Relaxed structures from a DFT study of the coincidence interface of Ru(0001) with Ta-terminated WC-type TaN(0001)

They can include metastable forms and reference structures, such as a clean host or a free molecule. Learned potentials proposed many of the starting structures, and made any amorphous part.

A periodic cell (N39Ru95Ta52), relaxed in r2SCAN with the first 42 atoms held:
186
Lattice="10.8172 0 0 -5.4086 9.368 0 -5.4086 3.1227 23.8692" pbc="T T T"
Ru -0.046 1.542 1.152
Ru 8.016 1.461 1.189
Ru 2.66 1.69 1.189
Ru -1.348 3.868 1.181
Ru 1.404 4 1.177
Ru -2.651 6.147 1.177
Ru -0.004 6.244 1.171
Ru 5.537 6.213 1.189
Ru 2.725 6.268 1.181
Ru -4.056 8.632 1.152
Ru -1.39 8.596 1.181
Ru 1.235 8.585 1.177
Ru 4.089 8.559 1.152
Ru 5.303 1.584 1.329
Ru 6.787 3.802 1.329
Ru 4.124 3.978 1.329
N 0.848 2.87 21.304
N 3.747 3.616 21.335
N -4.156 4.309 21.335
N -1.231 5.017 21.34
N 1.672 5.795 21.34
N -6.237 6.509 21.3
N -3.352 7.193 21.304
N -0.453 7.92 21.34
N 2.492 8.669 21.304
N -5.413 9.367 21.277
N -2.526 10.082 21.3
N 0.396 10.807 21.335
N -7.475 11.509 21.3
Ta 5.404 3.121 22.787
Ta -2.441 3.787 22.788
Ta 0.52 4.522 22.79
Ta 3.342 5.363 22.788
Ta -4.619 5.99 22.79
Ta -1.757 6.651 22.79
Ta 1.225 7.559 22.79
Ta -6.657 8.221 22.754
Ta -3.798 8.862 22.754
Ta -0.914 9.583 22.788
Ta -8.734 10.367 22.79
Ta -5.783 11.017 22.754
Ta -2.886 11.743 22.79
Ru -1.358 2.299 3.333
Ru 0.016 4.673 3.317
Ru -1.339 7.023 3.309
Ru 1.376 7.022 3.307
Ru 4.119 7.013 3.341
Ru -5.389 9.361 3.328
Ru -2.704 9.398 3.343
Ru 1.339 2.342 3.35
Ru 6.775 2.29 3.408
Ru 4.04 2.362 3.411
Ru -2.672 4.657 3.357
Ru 2.732 4.699 3.354
Ru 5.469 4.693 3.41
Ru -4.012 7.039 3.352
Ru 2.733 9.33 3.352
Ru -0.003 9.358 3.358
Ru 0.04 6.234 5.434
Ru 0.026 1.549 5.48
Ru 5.437 1.543 5.499
Ru 8.153 1.529 5.474
Ru 2.724 1.555 5.475
Ru -1.311 3.882 5.458
Ru 1.385 3.896 5.452
Ru 4.101 3.901 5.497
Ru 6.813 3.882 5.498
Ru -2.654 6.234 5.472
Ru 2.751 6.237 5.468
Ru 5.468 6.245 5.476
Ru -4.014 8.584 5.469
Ru -1.321 8.579 5.459
Ru 1.388 8.567 5.456
Ru 4.1 8.568 5.468
Ru -1.31 2.328 7.635
Ru 1.399 2.326 7.638
Ru 4.113 2.322 7.643
Ru 6.829 2.321 7.644
Ru -2.634 4.674 7.637
Ru 0.05 4.661 7.6
Ru 2.765 4.653 7.611
Ru 5.479 4.672 7.638
Ru -3.98 7.02 7.644
Ru -1.281 7.02 7.606
Ru 1.419 6.996 7.613
Ru 4.133 6.998 7.631
Ru 0.066 9.342 7.632
Ru 2.766 9.336 7.641
Ru -5.354 9.35 7.631
Ru -2.644 9.36 7.635
Ru 1.367 3.898 9.707
Ru 0.085 6.171 9.698
Ru 2.825 6.179 9.73
Ru 1.444 8.521 9.737
Ru -1.276 8.601 9.749
Ru 0.036 1.531 9.762
Ru 5.493 1.536 9.75
Ru 8.177 1.5 9.768
Ru 2.757 1.556 9.755
Ru -1.242 3.905 9.765
Ru 4.161 3.865 9.755
Ru 6.858 3.893 9.761
Ru 5.527 6.233 9.754
Ru -2.592 6.264 9.75
Ru 4.143 8.538 9.755
Ru -3.984 8.593 9.757
Ru 2.74 4.518 11.832
Ru 1.472 6.762 11.813
Ru -1.088 7.045 11.823
Ru 4.211 2.298 11.916
Ru 6.813 2.329 11.899
Ru -1.355 2.358 11.895
Ru 1.293 2.404 11.877
Ru 5.551 4.622 11.908
Ru -2.563 4.744 11.892
Ru 4.221 6.932 11.908
Ru -3.879 7.075 11.916
Ru 2.767 9.196 11.927
Ru -5.357 9.325 11.934
Ru -2.609 9.438 11.918
Ru 0.152 9.38 11.874
Ta 0.372 4.588 13.977
Ta 2.463 2.406 14.139
Ta 3.253 5.396 14.129
Ta 1.142 7.551 14.149
Ta 5.343 3.135 14.179
Ta -2.523 3.789 14.178
Ta -4.687 6.013 14.158
Ta -1.838 6.683 14.163
Ta -6.708 8.227 14.175
Ta -3.835 8.873 14.171
Ta -0.949 9.597 14.159
Ta 2.037 10.363 14.155
Ta -5.818 11.038 14.16
N -2.104 2.148 15.637
N 0.802 2.91 15.572
N 3.693 3.639 15.601
N -4.214 4.329 15.625
N -1.301 5.041 15.58
N 1.589 5.798 15.554
N 4.523 6.521 15.64
N -0.509 7.926 15.612
N 2.443 8.674 15.636
N -2.566 10.097 15.634
N 0.355 10.818 15.612
N -3.411 7.207 15.652
N -5.453 9.376 15.654
Ta 2.456 2.424 17.019
Ta 5.366 3.133 17.035
Ta -2.532 3.842 17.033
Ta 0.377 4.58 16.978
Ta 3.283 5.303 17.018
Ta -4.621 6.009 17.039
Ta -1.712 6.726 17.031
Ta 1.193 7.456 17.022
Ta -6.704 8.179 17.039
Ta -3.789 8.896 17.041
Ta -0.885 9.617 17.033
Ta 2.035 10.334 17.034
Ta -5.858 11.062 17.029
N 0.807 2.904 18.451
N 3.713 3.618 18.467
N -4.187 4.323 18.474
N -1.268 5.044 18.46
N 1.627 5.773 18.454
N -6.275 6.489 18.469
N -3.357 7.203 18.472
N -0.454 7.929 18.47
N 2.453 8.653 18.468
N -5.44 9.377 18.465
N -2.527 10.101 18.466
N 0.379 10.814 18.472
N -7.518 11.534 18.467
Ta 5.39 3.125 19.913
Ta -2.506 3.838 19.907
Ta 0.406 4.57 19.9
Ta 3.31 5.296 19.903
Ta -4.591 6.002 19.907
Ta -1.682 6.718 19.911
Ta 1.221 7.452 19.909
Ta -6.678 8.172 19.894
Ta -3.763 8.887 19.894
Ta -0.859 9.608 19.908
Ta -8.762 10.33 19.906
Ta -5.837 11.054 19.89
Ta -2.927 11.78 19.9

A periodic cell (N39Ru95Ta52), relaxed in r2SCAN with the first 42 atoms held:
186
Lattice="10.8172 0 0 -5.4086 9.368 0 -5.4086 3.1227 23.8692" pbc="T T T"
Ru -0.046 1.542 1.152
Ru 8.016 1.461 1.189
Ru 2.66 1.69 1.189
Ru -1.348 3.868 1.181
Ru 1.404 4 1.177
Ru -2.651 6.147 1.177
Ru -0.004 6.244 1.171
Ru 5.537 6.213 1.189
Ru 2.725 6.268 1.181
Ru -4.056 8.632 1.152
Ru -1.39 8.596 1.181
Ru 1.235 8.585 1.177
Ru 4.089 8.559 1.152
Ru 5.303 1.584 1.329
Ru 6.787 3.802 1.329
Ru 4.124 3.978 1.329
N 0.848 2.87 21.304
N 3.747 3.616 21.335
N -4.156 4.309 21.335
N -1.231 5.017 21.34
N 1.672 5.795 21.34
N -6.237 6.509 21.3
N -3.352 7.193 21.304
N -0.453 7.92 21.34
N 2.492 8.669 21.304
N -5.413 9.367 21.277
N -2.526 10.082 21.3
N 0.396 10.807 21.335
N -7.475 11.509 21.3
Ta 5.404 3.121 22.787
Ta -2.441 3.787 22.788
Ta 0.52 4.522 22.79
Ta 3.342 5.363 22.788
Ta -4.619 5.99 22.79
Ta -1.757 6.651 22.79
Ta 1.225 7.559 22.79
Ta -6.657 8.221 22.754
Ta -3.798 8.862 22.754
Ta -0.914 9.583 22.788
Ta -8.734 10.367 22.79
Ta -5.783 11.017 22.754
Ta -2.886 11.743 22.79
Ru -1.376 2.295 3.333
Ru 0.001 4.67 3.31
Ru -4.028 7.036 3.349
Ru -1.353 7.02 3.306
Ru 1.358 7.016 3.311
Ru 4.105 7.009 3.341
Ru 2.715 9.325 3.349
Ru -5.406 9.356 3.329
Ru -2.72 9.397 3.34
Ru 1.323 2.34 3.35
Ru 6.758 2.287 3.404
Ru 4.023 2.359 3.408
Ru -2.688 4.657 3.364
Ru 2.717 4.695 3.358
Ru 5.453 4.691 3.41
Ru -0.02 9.355 3.358
Ru 0.004 6.23 5.448
Ru 0.003 1.539 5.468
Ru 5.407 1.539 5.497
Ru 8.12 1.517 5.477
Ru 2.692 1.553 5.471
Ru -1.34 3.877 5.453
Ru 1.356 3.893 5.454
Ru 4.071 3.899 5.5
Ru 6.784 3.878 5.495
Ru -2.684 6.233 5.463
Ru 2.723 6.23 5.463
Ru 5.441 6.239 5.49
Ru -4.042 8.575 5.468
Ru -1.353 8.573 5.457
Ru 1.36 8.557 5.456
Ru 4.074 8.56 5.47
Ru -1.352 2.295 7.601
Ru 1.354 2.327 7.643
Ru 4.064 2.313 7.632
Ru 6.783 2.316 7.636
Ru -2.688 4.663 7.628
Ru 0.001 4.657 7.605
Ru 2.717 4.65 7.622
Ru 5.441 4.661 7.649
Ru -1.339 7.014 7.613
Ru 1.375 6.978 7.609
Ru 4.092 6.984 7.639
Ru -5.388 9.337 7.63
Ru 0.028 9.334 7.621
Ru 2.722 9.321 7.635
Ru -2.695 9.361 7.631
Ru -4.017 7.003 7.654
Ru 5.435 1.526 9.734
Ru -1.38 3.831 9.681
Ru 1.316 3.891 9.732
Ru 4.093 3.851 9.747
Ru -0.001 6.215 9.72
Ru 2.771 6.175 9.732
Ru 1.396 8.489 9.726
Ru -1.333 8.616 9.716
Ru -0.008 1.519 9.751
Ru 8.121 1.482 9.763
Ru 2.686 1.572 9.758
Ru 6.819 3.897 9.765
Ru -2.647 6.191 9.798
Ru 5.485 6.215 9.788
Ru 4.095 8.531 9.753
Ru -4.032 8.58 9.759
Ru 2.768 4.529 11.849
Ru 1.405 6.728 11.837
Ru -1.194 7.217 11.829
Ru 0.14 9.384 11.845
Ru -1.461 2.293 11.888
Ru 4.146 2.283 11.909
Ru 6.751 2.308 11.868
Ru 1.212 2.433 11.916
Ru -0.573 4.781 11.878
Ru 4.153 6.923 11.919
Ru -3.916 7.04 11.93
Ru 2.717 9.163 11.915
Ru -5.383 9.337 11.927
Ru -2.679 9.466 11.904
Ru 5.437 4.6 11.952
Ta -2.483 3.841 14.041
Ta 2.508 2.395 14.141
Ta 0.485 4.559 14.121
Ta -0.928 9.581 14.146
Ta 2.074 10.399 14.131
Ta 5.407 3.155 14.174
Ta 3.302 5.397 14.155
Ta -4.652 6.043 14.163
Ta -1.764 6.653 14.166
Ta 1.199 7.568 14.163
Ta -6.681 8.245 14.177
Ta -3.811 8.882 14.172
Ta -5.803 11.044 14.161
N -2.08 2.202 15.589
N 0.838 2.896 15.62
N 3.731 3.64 15.604
N -4.185 4.334 15.609
N -1.238 5.032 15.583
N 1.648 5.82 15.607
N 4.552 6.531 15.648
N -3.372 7.21 15.64
N -0.468 7.929 15.613
N 2.475 8.693 15.635
N -2.534 10.094 15.632
N 0.386 10.824 15.6
N -5.428 9.389 15.653
Ta 2.484 2.423 17.026
Ta 5.393 3.136 17.028
Ta -2.506 3.855 16.998
Ta 0.408 4.582 17.018
Ta 3.314 5.31 17.032
Ta -4.591 6.014 17.036
Ta -1.683 6.728 17.031
Ta 1.224 7.468 17.032
Ta -6.679 8.191 17.041
Ta -3.763 8.899 17.039
Ta -0.858 9.62 17.028
Ta 2.059 10.35 17.022
Ta -5.836 11.071 17.027
N 0.826 2.901 18.463
N 3.734 3.619 18.47
N -4.165 4.326 18.466
N -1.257 5.046 18.462
N 1.65 5.781 18.47
N -6.253 6.495 18.471
N -3.338 7.206 18.471
N -0.436 7.933 18.472
N 2.472 8.663 18.468
N -5.421 9.381 18.465
N -2.508 10.101 18.467
N 0.398 10.818 18.467
N -7.504 11.545 18.456
Ta 5.401 3.127 19.91
Ta -2.498 3.841 19.9
Ta 0.415 4.573 19.908
Ta 3.322 5.298 19.908
Ta -4.581 6.003 19.905
Ta -1.673 6.72 19.911
Ta 1.231 7.456 19.912
Ta -6.669 8.176 19.894
Ta -3.754 8.888 19.894
Ta -0.85 9.61 19.907
Ta -8.752 10.335 19.901
Ta -5.829 11.056 19.89
Ta -2.917 11.781 19.903

A periodic cell (N39Ru95Ta52), relaxed in r2SCAN with the first 42 atoms held:
186
Lattice="10.8172 0 0 -5.4086 9.368 0 -5.4086 3.1227 23.8692" pbc="T T T"
Ru -0.045 1.542 1.152
Ru 8.017 1.461 1.189
Ru 2.662 1.691 1.189
Ru -1.347 3.868 1.181
Ru 1.405 4.001 1.177
Ru -2.65 6.147 1.177
Ru -0.003 6.244 1.171
Ru 5.538 6.214 1.189
Ru 2.727 6.269 1.181
Ru -4.055 8.632 1.152
Ru -1.389 8.596 1.181
Ru 1.236 8.586 1.177
Ru 4.091 8.559 1.152
Ru 5.304 1.584 1.329
Ru 6.788 3.803 1.329
Ru 4.125 3.979 1.329
N 0.849 2.87 21.304
N 3.749 3.616 21.335
N -4.155 4.31 21.335
N -1.23 5.017 21.34
N 1.673 5.795 21.34
N -6.236 6.51 21.3
N -3.351 7.194 21.304
N -0.452 7.921 21.34
N 2.493 8.67 21.304
N -5.412 9.367 21.277
N -2.525 10.082 21.3
N 0.397 10.808 21.335
N -7.474 11.509 21.3
Ta 5.406 3.122 22.787
Ta -2.439 3.787 22.788
Ta 0.521 4.523 22.79
Ta 3.343 5.363 22.788
Ta -4.617 5.991 22.79
Ta -1.756 6.651 22.79
Ta 1.226 7.559 22.79
Ta -6.656 8.221 22.754
Ta -3.797 8.863 22.754
Ta -0.913 9.583 22.788
Ta -8.733 10.367 22.79
Ta -5.782 11.018 22.754
Ta -2.885 11.743 22.79
Ru -1.38 2.308 3.336
Ru 1.318 2.351 3.347
Ru -0.005 4.682 3.31
Ru -4.035 7.047 3.347
Ru -1.355 7.028 3.31
Ru 1.351 7.024 3.31
Ru 4.095 7.02 3.336
Ru 2.708 9.335 3.347
Ru -5.412 9.367 3.321
Ru -2.723 9.405 3.336
Ru 6.751 2.297 3.406
Ru 4.018 2.369 3.406
Ru -2.693 4.666 3.369
Ru 2.709 4.704 3.369
Ru 5.447 4.7 3.406
Ru -0.025 9.364 3.369
Ru 8.111 1.541 5.467
Ru -0.014 1.558 5.456
Ru 2.684 1.57 5.467
Ru 5.394 1.556 5.496
Ru -1.346 3.896 5.461
Ru 1.335 3.911 5.462
Ru 4.056 3.915 5.496
Ru 6.767 3.894 5.496
Ru -0.003 6.244 5.453
Ru -2.693 6.253 5.462
Ru 2.702 6.255 5.461
Ru 5.422 6.255 5.467
Ru -4.056 8.597 5.456
Ru -1.365 8.582 5.461
Ru 1.349 8.57 5.462
Ru 4.061 8.578 5.456
Ru -1.366 2.325 7.619
Ru 1.334 2.333 7.627
Ru 4.046 2.34 7.629
Ru 6.763 2.336 7.629
Ru -2.703 4.692 7.623
Ru -0.014 4.72 7.615
Ru 2.692 4.683 7.623
Ru 5.408 4.69 7.629
Ru -4.059 7.042 7.627
Ru -1.318 7.016 7.615
Ru 1.323 6.998 7.615
Ru 4.073 7.024 7.619
Ru -5.412 9.367 7.617
Ru -2.716 9.385 7.619
Ru 0.002 9.359 7.623
Ru 2.715 9.358 7.627
Ru -0.029 1.544 9.747
Ru 5.413 1.56 9.745
Ru -1.396 3.876 9.729
Ru 1.325 3.899 9.707
Ru 4.049 3.896 9.745
Ru 6.754 3.909 9.745
Ru 2.745 6.223 9.729
Ru -2.698 6.268 9.707
Ru -4.061 8.617 9.747
Ru -1.358 8.635 9.729
Ru 1.364 8.567 9.707
Ru 4.081 8.572 9.747
Ru 8.107 1.53 9.75
Ru 2.676 1.578 9.75
Ru 5.433 6.257 9.75
Ru -0.085 4.818 11.648
Ru 1.273 6.887 11.648
Ru -1.197 7.028 11.648
Ru -1.436 2.333 11.912
Ru 1.259 2.379 11.899
Ru 4.092 2.351 11.903
Ru 6.73 2.369 11.903
Ru 2.66 4.612 11.855
Ru 5.395 4.645 11.903
Ru -2.749 4.755 11.855
Ru 4.101 6.959 11.912
Ru -3.981 7.084 11.899
Ru 2.714 9.27 11.899
Ru -5.412 9.367 11.942
Ru -2.674 9.441 11.912
Ru 0.08 9.367 11.855
Ta 0.511 4.499 14.102
Ta -1.771 6.672 14.102
Ta 1.251 7.562 14.102
Ta 2.518 2.371 14.155
Ta 5.406 3.122 14.177
Ta -2.451 3.802 14.159
Ta 3.336 5.346 14.159
Ta -4.618 5.998 14.155
Ta -6.655 8.22 14.174
Ta -3.796 8.864 14.174
Ta -0.894 9.586 14.159
Ta 2.091 10.365 14.155
Ta -5.783 11.017 14.174
N -2.063 2.144 15.64
N 0.848 2.87 15.628
N 3.746 3.614 15.614
N -4.156 4.313 15.614
N -1.233 5.03 15.579
N 1.663 5.787 15.579
N 4.578 6.511 15.64
N -3.35 7.195 15.628
N -0.44 7.917 15.579
N 2.494 8.668 15.628
N -2.524 10.079 15.64
N 0.401 10.807 15.614
N -5.412 9.367 15.661
Ta 2.495 2.407 17.034
Ta 5.406 3.122 17.036
Ta -2.492 3.836 17.029
Ta 0.419 4.57 17.011
Ta 3.327 5.293 17.029
Ta -4.576 6 17.034
Ta -1.664 6.716 17.011
Ta 1.236 7.447 17.011
Ta -6.663 8.169 17.041
Ta -3.748 8.882 17.041
Ta -0.844 9.604 17.029
Ta 2.072 10.327 17.034
Ta -5.823 11.05 17.041
N 0.835 2.893 18.466
N 3.744 3.609 18.472
N -4.158 4.318 18.472
N -1.243 5.042 18.463
N 1.659 5.772 18.463
N -6.243 6.483 18.47
N -3.325 7.194 18.466
N -0.424 7.92 18.463
N 2.481 8.647 18.466
N -5.412 9.367 18.468
N -2.498 10.089 18.47
N 0.406 10.807 18.472
N -7.494 11.529 18.47
Ta 5.406 3.122 19.913
Ta -2.492 3.836 19.907
Ta 0.421 4.569 19.907
Ta 3.327 5.293 19.907
Ta -4.575 5.998 19.905
Ta -1.667 6.715 19.907
Ta 1.236 7.45 19.907
Ta -6.664 8.169 19.894
Ta -3.748 8.882 19.894
Ta -0.844 9.604 19.907
Ta -8.747 10.327 19.905
Ta -5.823 11.05 19.894
Ta -2.912 11.776 19.905

A periodic cell (N39Ru97Ta52), relaxed in r2SCAN with the first 42 atoms held:
188
Lattice="10.8172 0 0 -5.4086 9.368 0 -5.4086 3.1227 23.8692" pbc="T T T"
Ru -0.046 1.542 1.152
Ru 8.016 1.461 1.189
Ru 2.66 1.69 1.189
Ru -1.348 3.868 1.181
Ru 1.404 4 1.177
Ru -2.651 6.147 1.177
Ru -0.004 6.244 1.171
Ru 5.537 6.213 1.189
Ru 2.725 6.268 1.181
Ru -4.056 8.632 1.152
Ru -1.39 8.596 1.181
Ru 1.235 8.585 1.177
Ru 4.089 8.559 1.152
Ru 5.303 1.584 1.329
Ru 6.787 3.802 1.329
Ru 4.124 3.978 1.329
N 0.848 2.87 21.304
N 3.747 3.616 21.335
N -4.156 4.309 21.335
N -1.231 5.017 21.34
N 1.672 5.795 21.34
N -6.237 6.509 21.3
N -3.352 7.193 21.304
N -0.453 7.92 21.34
N 2.492 8.669 21.304
N -5.413 9.367 21.277
N -2.526 10.082 21.3
N 0.396 10.807 21.335
N -7.475 11.509 21.3
Ta 5.404 3.121 22.787
Ta -2.441 3.787 22.788
Ta 0.52 4.522 22.79
Ta 3.342 5.363 22.788
Ta -4.619 5.99 22.79
Ta -1.757 6.651 22.79
Ta 1.225 7.559 22.79
Ta -6.657 8.221 22.754
Ta -3.798 8.862 22.754
Ta -0.914 9.583 22.788
Ta -8.734 10.367 22.79
Ta -5.783 11.017 22.754
Ta -2.886 11.743 22.79
Ru -1.389 2.325 3.327
Ru 1.308 2.372 3.334
Ru -2.707 4.683 3.344
Ru -0.015 4.697 3.297
Ru 2.701 4.724 3.344
Ru -1.371 7.049 3.294
Ru 1.342 7.045 3.297
Ru 4.086 7.041 3.324
Ru -4.049 7.068 3.337
Ru -5.421 9.388 3.312
Ru -2.738 9.431 3.321
Ru -0.038 9.383 3.344
Ru 2.699 9.356 3.333
Ru 6.741 2.317 3.395
Ru 4.006 2.389 3.398
Ru 5.436 4.722 3.393
Ru -0.029 1.597 5.444
Ru -1.374 3.93 5.433
Ru 1.323 3.946 5.436
Ru -2.721 6.283 5.43
Ru -0.025 6.284 5.412
Ru 2.691 6.289 5.431
Ru -4.076 8.634 5.44
Ru -1.386 8.632 5.434
Ru 1.328 8.62 5.432
Ru 4.043 8.619 5.439
Ru 2.661 1.61 5.455
Ru 5.373 1.6 5.474
Ru 8.097 1.581 5.453
Ru 6.747 3.933 5.481
Ru 4.035 3.955 5.477
Ru 5.402 6.295 5.454
Ru -1.39 2.393 7.603
Ru 1.309 2.407 7.613
Ru 4.011 2.407 7.619
Ru 6.737 2.391 7.608
Ru -2.736 4.743 7.589
Ru -0.045 4.724 7.567
Ru 2.659 4.733 7.589
Ru 5.372 4.743 7.609
Ru -4.087 7.1 7.602
Ru -1.394 7.097 7.561
Ru 1.332 7.082 7.559
Ru 4.043 7.081 7.593
Ru -5.432 9.425 7.601
Ru -2.746 9.45 7.595
Ru -0.033 9.438 7.579
Ru 2.693 9.417 7.588
Ru -0.047 6.303 9.605
Ru 2.698 6.29 9.648
Ru 1.34 8.688 9.649
Ru -0.052 1.631 9.726
Ru 8.082 1.602 9.725
Ru 5.37 1.67 9.71
Ru -1.423 3.967 9.709
Ru 1.271 3.974 9.724
Ru 3.984 3.981 9.742
Ru 6.72 3.972 9.715
Ru -2.77 6.328 9.656
Ru 5.4 6.327 9.732
Ru 4.055 8.641 9.72
Ru -4.08 8.677 9.738
Ru -1.404 8.716 9.665
Ru 2.65 1.665 9.758
Ru 1.308 7.118 11.597
Ru -1.362 7.155 11.635
Ru 5.378 4.746 11.837
Ru -2.818 4.828 11.848
Ru -0.157 4.836 11.79
Ru -0.025 9.485 11.764
Ru -1.469 2.407 11.895
Ru 1.202 2.474 11.915
Ru 6.715 2.46 11.873
Ru 2.531 4.839 11.872
Ru 4.001 7.026 11.866
Ru 2.683 9.345 11.854
Ru -5.417 9.469 11.894
Ru -2.687 9.536 11.907
Ru 4.035 2.486 11.971
Ru -4.011 7.172 11.988
Ru 0.063 7.698 13.678
Ta -2.409 3.722 14.145
Ta 3.706 4.937 14.121
Ta -1.977 6.516 14.144
Ta -6.332 8.209 14.111
Ta 2.479 2.366 14.177
Ta 5.558 2.989 14.187
Ta 0.57 4.486 14.169
Ta -4.586 5.86 14.16
Ta 2.179 7.073 14.167
Ta -3.742 8.875 14.196
Ta -1 9.751 14.228
Ta 2.134 10.235 14.155
Ta -5.773 11.033 14.179
N -2.041 2.092 15.64
N -4.113 4.238 15.647
N -1.237 4.99 15.614
N 4.642 6.423 15.642
N 0.858 2.847 15.668
N 3.776 3.515 15.713
N 1.702 5.681 15.705
N -3.337 7.174 15.683
N -0.489 7.924 15.745
N 2.568 8.617 15.652
N -5.364 9.363 15.698
N -2.532 10.069 15.711
N 0.416 10.752 15.671
Ta -2.473 3.795 17.042
Ta 0.432 4.536 17.045
Ta 3.355 5.237 17.045
Ta -1.664 6.691 17.041
Ta 1.243 7.417 17.008
Ta -6.627 8.131 17.035
Ta 2.104 10.278 17.039
Ta 2.504 2.374 17.075
Ta 5.436 3.072 17.065
Ta -4.555 5.96 17.051
Ta -3.74 8.857 17.072
Ta -0.836 9.574 17.067
Ta -5.808 11.019 17.056
N 0.843 2.87 18.49
N 3.76 3.581 18.496
N -4.142 4.289 18.489
N -1.235 5.015 18.483
N 1.675 5.747 18.481
N -6.227 6.458 18.476
N -3.322 7.173 18.489
N -0.412 7.896 18.479
N 2.5 8.617 18.468
N -5.404 9.343 18.48
N -2.496 10.067 18.501
N 0.427 10.778 18.496
N -7.482 11.499 18.478
Ta 5.414 3.108 19.926
Ta -2.486 3.823 19.915
Ta 0.426 4.557 19.918
Ta 3.334 5.282 19.914
Ta -4.57 5.985 19.913
Ta -1.662 6.701 19.918
Ta 1.245 7.436 19.908
Ta -6.658 8.155 19.894
Ta -3.745 8.87 19.907
Ta -0.838 9.591 19.922
Ta -8.74 10.312 19.909
Ta -5.82 11.037 19.902
Ta -2.908 11.764 19.922
